Relaxed structures: Pnma BaCO3(001) on I-42d CuAlSe2(101)

2 cells of BaCO3(001) on 2 of CuAlSe2(101), with [010] along [010]; the film is strained by +4.7% and −1.6% in the plane and −1.8% along its normal. The learned potential PET-MAD placed the film on the substrate, for up to three pairs of terminations. DFT then relaxed up to 6 Å on each side of the interface, with the rest of the substrate held and the rest of the film rigid, and the same atoms of each slab alone.

The interface (20 Al, 20 Ba, 20 C, 20 Cu, 60 O and 40 Se atoms), relaxed in r2SCAN+rVV10:
180
Lattice="5.5753 0 0 0 12.3435 0 0 0 60.48" pbc="T T F"
Se 3.804 1.655 7.196
Se 1.016 7.827 7.196
Cu 5.459 0.36 7.981
Cu 2.671 6.532 7.981
Cu 5.234 2.908 8.534
Cu 2.446 9.079 8.534
Se 4.31 5.214 8.822
Se 1.522 11.385 8.822
Al 2.887 1.017 9.274
Al 0.099 7.189 9.274
Se 1.459 2.843 10.036
Se 4.247 9.015 10.036
Al 2.794 4.758 10.628
Al 0.006 10.93 10.628
Se 4.179 0.419 11.246
Se 1.391 6.59 11.246
Cu 0 2.277 11.863
Cu 2.787 8.448 11.863
Se 4.17 4.128 12.493
Se 1.382 10.3 12.493
Cu 0 5.986 13.114
Cu 2.788 12.158 13.114
Se 1.394 1.677 13.746
Se 4.181 7.849 13.746
Al 2.788 3.53 14.358
Al 0 9.701 14.358
Se 1.405 5.387 14.98
Se 4.193 11.559 14.98
Al 0 1.073 15.602
Al 2.788 7.245 15.602
Se 4.181 2.926 16.213
Se 1.394 9.098 16.213
Cu 0 4.789 16.845
Cu 2.788 10.961 16.845
Se 1.382 0.475 17.467
Se 4.17 6.646 17.467
Cu 2.788 2.333 18.089
Cu 0 8.504 18.089
Se 1.394 4.195 18.721
Se 4.181 10.367 18.721
Al 2.788 6.048 19.332
Al 0 12.22 19.332
Se 4.193 1.734 19.954
Se 1.405 7.906 19.954
Al 0 3.592 20.576
Al 2.788 9.763 20.576
Se 4.181 5.444 21.187
Se 1.394 11.616 21.187
Cu 2.788 1.135 21.819
Cu 0 7.307 21.819
Se 1.382 2.993 22.441
Se 4.17 9.165 22.441
Cu 2.788 4.851 23.063
Cu 0 11.023 23.063
Se 4.181 0.542 23.695
Se 1.394 6.714 23.695
Al 0 2.394 24.306
Al 2.788 8.566 24.306
Se 4.193 4.252 24.928
Se 1.405 10.424 24.928
Al 0 6.11 25.55
Al 2.788 12.282 25.55
Se 4.205 7.971 26.141
Se 1.404 1.811 26.158
Cu 2.815 3.659 26.845
Cu 0.009 9.81 26.898
Se 1.411 5.548 27.41
Se 4.206 11.73 27.387
Cu 5.553 1.287 28.042
Cu 2.941 7.351 28.109
Se 1.572 9.263 28.602
Se 4.137 3.081 28.779
Al 0.052 4.892 29.295
Al 2.823 11.252 29.307
Al 5.005 8.851 29.474
Se 1.471 0.743 29.855
Se 4.211 6.707 30.022
Al 2.725 2.638 30.727
Se 4.208 10.418 30.988
Se 1.23 4.351 31.237
O 3.421 2.129 32.292
Ba 0.186 0.649 32.819
O 3.009 8.046 32.981
Ba 0.258 7.116 33.103
C 3.137 2.223 33.625
O 1.942 2.339 33.994
O 4.167 5.256 34.016
O 1.911 11.546 34.001
O 4.147 11.45 34.018
O 1.94 5.48 34.242
C 3.022 8.235 34.225
O 4.125 2.111 34.409
C 3.021 11.394 34.632
C 3.09 5.162 34.712
O 4.147 8.254 34.898
O 1.913 8.358 34.904
Ba 0.284 4.005 35.733
Ba 0.243 10.204 35.821
O 3.16 4.738 35.944
O 3.006 11.191 35.908
Ba 3.038 7.21 37.226
O 0.265 0.123 37.336
Ba 3.073 1.095 37.269
O 0.269 6.225 37.332
O 1.39 3.083 38.124
O 4.718 3.088 38.123
O 1.39 9.255 38.124
O 4.718 9.26 38.123
C 0.267 0.002 38.616
C 0.267 6.174 38.616
C 0.267 3.088 38.777
C 0.267 9.259 38.777
O 4.719 0.002 39.27
O 1.391 6.168 39.269
O 4.719 6.173 39.27
O 1.391 12.34 39.269
O 0.266 3.136 40.066
Ba 3.053 4.125 40.127
O 0.266 9.307 40.066
Ba 3.053 10.297 40.127
Ba 0.268 0.943 41.645
Ba 0.268 7.114 41.645
O 3.054 1.933 41.707
O 3.054 8.104 41.707
O 1.931 5.066 42.5
O 4.18 5.072 42.5
O 1.931 11.238 42.5
O 4.18 11.243 42.5
C 3.054 1.982 42.996
C 3.054 8.154 42.996
C 3.055 5.068 43.155
C 3.055 11.24 43.155
O 4.178 1.988 43.649
O 4.178 8.159 43.649
O 1.93 1.983 43.65
O 1.93 8.155 43.65
O 3.055 5.02 44.443
O 3.055 11.192 44.443
Ba 0.269 4.03 44.507
Ba 0.269 10.202 44.507
Ba 3.054 1.04 46.024
Ba 3.054 7.212 46.024
O 0.267 0.051 46.085
O 0.267 6.223 46.085
O 1.39 3.083 46.882
O 4.718 3.088 46.881
O 1.39 9.255 46.882
O 4.718 9.26 46.881
C 0.267 0.002 47.374
C 0.267 6.174 47.374
C 0.267 3.088 47.535
C 0.267 9.259 47.535
O 4.719 0.002 48.028
O 1.391 6.168 48.027
O 4.719 6.173 48.028
O 1.391 12.34 48.027
O 0.266 3.154 48.817
O 0.266 9.326 48.817
Ba 3.054 4.135 48.907
Ba 3.054 10.307 48.907
Ba 0.268 0.944 50.373
O 3.05 1.894 50.416
Ba 0.268 7.115 50.373
O 3.05 8.066 50.416
O 1.94 5.109 51.331
O 4.176 5.113 51.336
O 1.94 11.281 51.331
O 4.176 11.285 51.336
C 3.053 2.026 51.706
C 3.053 8.197 51.706
C 3.057 5.049 52.006
C 3.057 11.221 52.006
O 1.927 2.083 52.331
O 4.181 2.091 52.326
O 1.927 8.255 52.331
O 4.181 8.263 52.326
Ba 0.272 3.949 53.064
Ba 0.272 10.121 53.064
O 3.054 4.869 53.258
O 3.054 11.041 53.258

The strained slab of Pnma BaCO3(001) alone (20 Ba, 20 C and 60 O atoms), relaxed in r2SCAN+rVV10:
100
Lattice="5.5753 0 0 0 12.3435 0 0 0 33.6" pbc="T T F"
O 3.059 1.793 6.627
O 3.059 7.965 6.628
Ba 0.272 0.868 6.81
Ba 0.272 7.039 6.811
O 1.932 5.164 7.539
O 4.187 5.165 7.54
O 1.931 11.335 7.538
O 4.187 11.336 7.54
C 3.06 1.96 7.883
C 3.06 8.132 7.883
C 3.059 5.106 8.162
C 3.059 11.278 8.162
O 1.941 2.016 8.556
O 4.179 2.016 8.555
O 1.941 8.188 8.556
O 4.179 8.188 8.556
Ba 0.271 4.027 9.497
O 3.058 4.979 9.454
Ba 0.271 10.199 9.498
O 3.058 11.151 9.453
Ba 3.059 1.045 10.966
Ba 3.059 7.217 10.966
O 0.271 0.065 11.057
O 0.271 6.237 11.057
O 1.395 3.079 11.848
O 4.722 3.084 11.848
O 1.395 9.25 11.848
O 4.722 9.255 11.848
C 0.271 6.169 12.34
C 0.271 12.341 12.34
C 0.271 3.083 12.502
C 0.271 9.255 12.502
O 1.395 6.164 12.994
O 4.723 6.169 12.995
O 1.395 12.335 12.994
O 4.723 12.34 12.995
O 0.27 3.131 13.79
O 0.27 9.303 13.79
Ba 3.057 4.12 13.852
Ba 3.057 10.292 13.852
Ba 0.272 0.938 15.37
O 3.058 1.928 15.432
Ba 0.272 7.109 15.37
O 3.058 8.1 15.432
O 1.935 5.062 16.224
O 4.184 5.067 16.225
O 1.935 11.233 16.224
O 4.184 11.239 16.225
C 3.058 1.978 16.721
C 3.058 8.149 16.721
C 3.06 5.063 16.879
C 3.06 11.235 16.879
O 1.934 1.978 17.375
O 4.182 1.983 17.374
O 1.934 8.15 17.375
O 4.182 8.155 17.374
Ba 0.273 4.026 18.232
O 3.059 5.016 18.167
Ba 0.273 10.197 18.232
O 3.059 11.188 18.167
Ba 3.059 1.036 19.748
Ba 3.059 7.207 19.748
O 0.271 0.046 19.809
O 0.271 6.218 19.809
O 1.395 3.079 20.606
O 4.722 3.084 20.606
O 1.395 9.25 20.606
O 4.722 9.255 20.606
C 0.271 6.169 21.098
C 0.271 12.341 21.098
C 0.271 3.083 21.26
C 0.271 9.255 21.26
O 1.395 6.164 21.752
O 4.723 6.169 21.753
O 1.395 12.335 21.752
O 4.723 12.34 21.753
O 0.27 3.15 22.542
O 0.27 9.321 22.542
Ba 3.059 4.131 22.632
Ba 3.059 10.302 22.632
Ba 0.272 0.939 24.097
O 3.055 1.889 24.141
Ba 0.272 7.111 24.097
O 3.055 8.061 24.141
O 1.944 5.104 25.056
O 4.18 5.109 25.061
O 1.944 11.276 25.056
O 4.18 11.28 25.061
C 3.057 2.021 25.431
C 3.057 8.193 25.431
C 3.061 5.045 25.731
C 3.061 11.216 25.731
O 1.932 2.078 26.056
O 4.185 2.086 26.05
O 1.932 8.25 26.056
O 4.185 8.258 26.05
Ba 0.276 3.945 26.788
Ba 0.276 10.116 26.788
O 3.058 4.864 26.983
O 3.058 11.036 26.983

The interface (20 Al, 20 Ba, 20 C, 20 Cu, 60 O and 40 Se atoms), relaxed in r2SCAN+rVV10:
180
Lattice="5.5753 0 0 0 12.3435 0 0 0 60.48" pbc="T T F"
Se 4.197 5.327 7.416
Se 1.409 11.499 7.416
Se 1.351 2.928 8.376
Se 4.138 9.099 8.376
Al 2.342 0.839 8.663
Al 5.13 7.01 8.663
Al 2.795 4.652 9.163
Al 0.007 10.823 9.163
Se 4.282 0.416 9.918
Se 1.495 6.588 9.918
Cu 0.175 2.303 10.358
Cu 2.963 8.474 10.358
Se 4.17 4.068 11.072
Se 1.383 10.24 11.072
Cu 5.533 5.962 11.647
Cu 2.746 12.133 11.647
Se 1.403 1.677 12.344
Se 4.191 7.849 12.344
Al 2.788 3.53 12.94
Al 0 9.701 12.94
Se 1.405 5.387 13.562
Se 4.193 11.559 13.562
Al 0 1.073 14.183
Al 2.788 7.245 14.183
Se 4.181 2.926 14.795
Se 1.394 9.098 14.795
Cu 0 4.789 15.427
Cu 2.788 10.961 15.427
Se 1.382 0.475 16.049
Se 4.17 6.646 16.049
Cu 2.788 2.333 16.67
Cu 0 8.504 16.67
Se 1.394 4.195 17.302
Se 4.181 10.367 17.302
Al 2.788 6.048 17.914
Al 0 12.22 17.914
Se 4.193 1.734 18.536
Se 1.405 7.906 18.536
Al 0 3.592 19.158
Al 2.788 9.763 19.158
Se 4.181 5.444 19.769
Se 1.394 11.616 19.769
Cu 2.788 1.135 20.401
Cu 0 7.307 20.401
Se 1.382 2.993 21.023
Se 4.17 9.165 21.023
Cu 2.788 4.851 21.645
Cu 0 11.023 21.645
Se 4.181 0.542 22.277
Se 1.394 6.714 22.277
Al 0 2.394 22.888
Al 2.788 8.566 22.888
Se 4.193 4.252 23.51
Se 1.405 10.424 23.51
Al 0 6.11 24.132
Al 2.788 12.282 24.132
Se 1.394 1.791 24.743
Se 4.181 7.962 24.743
Cu 2.788 3.654 25.375
Cu 0 9.825 25.375
Se 1.382 5.511 25.997
Se 4.17 11.683 25.997
Cu 0.003 1.181 26.634
Cu 2.85 7.32 26.674
Se 4.233 3.085 27.19
Se 1.394 9.179 27.231
Al 2.793 11.004 27.842
Al 0.014 4.956 27.882
Se 1.514 0.608 28.404
Se 4.176 6.771 28.627
Al 2.921 2.462 29.115
Al 0.086 8.61 29.166
Se 1.647 4.476 29.596
Cu 5.159 0.379 29.687
Se 4.19 10.476 29.72
Cu 0.05 2.908 30.018
Cu 2.952 6.77 30.71
Se 3.976 1.844 31.112
Se 1.07 8.14 31.211
Cu 3.131 9.274 31.516
O 3.249 5.937 32.561
Ba 0.282 4.976 32.739
Ba 0.171 11.265 32.789
O 2.876 11.952 32.753
O 3.924 9.239 33.383
O 1.918 3.196 33.722
C 3.147 6.18 33.828
O 4.16 3.312 33.866
O 1.771 9.533 33.932
C 2.922 12.245 33.988
C 2.977 9.313 34.284
C 3.007 3.143 34.405
O 1.994 6.288 34.396
O 4.216 6.237 34.548
O 4.069 12.329 34.609
O 1.831 0.059 34.674
O 3.274 9.154 35.522
Ba 0.214 2.01 35.589
Ba 0.235 8.145 35.567
O 2.943 2.916 35.684
Ba 3.036 5.212 37.016
Ba 3.014 11.41 37.043
O 0.233 4.254 37.135
O 0.24 10.388 37.134
O 1.359 1.072 37.925
O 4.686 1.077 37.924
O 1.359 7.244 37.925
O 4.686 7.249 37.924
C 0.235 4.163 38.417
C 0.235 10.335 38.417
C 0.235 1.077 38.578
C 0.235 7.248 38.578
O 1.359 4.157 39.07
O 4.687 4.162 39.071
O 1.359 10.329 39.07
O 4.687 10.334 39.071
O 0.234 1.125 39.867
Ba 3.022 2.114 39.928
O 0.234 7.297 39.867
Ba 3.022 8.286 39.928
Ba 0.236 5.103 41.446
Ba 0.236 11.275 41.446
O 3.022 6.094 41.508
O 3.022 12.265 41.508
O 1.899 3.055 42.301
O 4.148 3.061 42.301
O 1.899 9.227 42.301
O 4.148 9.233 42.301
C 3.022 6.143 42.797
C 3.022 12.315 42.797
C 3.024 3.057 42.956
C 3.024 9.229 42.956
O 1.898 6.144 43.451
O 4.146 6.149 43.45
O 1.898 12.315 43.451
O 4.146 12.32 43.45
O 3.024 3.01 44.244
O 3.024 9.181 44.244
Ba 0.237 2.019 44.308
Ba 0.237 8.191 44.308
Ba 3.023 5.201 45.825
Ba 3.023 11.373 45.825
O 0.235 4.212 45.886
O 0.235 10.384 45.886
O 1.359 1.072 46.683
O 4.686 1.077 46.682
O 1.359 7.244 46.683
O 4.686 7.249 46.682
C 0.235 4.163 47.175
C 0.235 10.335 47.175
C 0.235 1.077 47.336
C 0.235 7.248 47.336
O 1.359 4.157 47.828
O 4.687 4.162 47.829
O 1.359 10.329 47.828
O 4.687 10.334 47.829
O 0.234 1.143 48.618
O 0.234 7.315 48.618
Ba 3.023 2.124 48.708
Ba 3.023 8.296 48.708
Ba 0.236 5.104 50.174
O 3.019 6.055 50.217
Ba 0.236 11.276 50.174
O 3.019 12.227 50.217
O 1.908 3.098 51.132
O 4.144 3.102 51.137
O 1.908 9.27 51.132
O 4.144 9.274 51.137
C 3.021 0.015 51.507
C 3.021 6.187 51.507
C 3.025 3.038 51.807
C 3.025 9.21 51.807
O 1.896 0.072 52.132
O 4.149 0.08 52.127
O 1.896 6.244 52.132
O 4.149 6.252 52.127
Ba 0.24 1.938 52.865
Ba 0.24 8.11 52.865
O 3.022 2.858 53.059
O 3.022 9.03 53.059
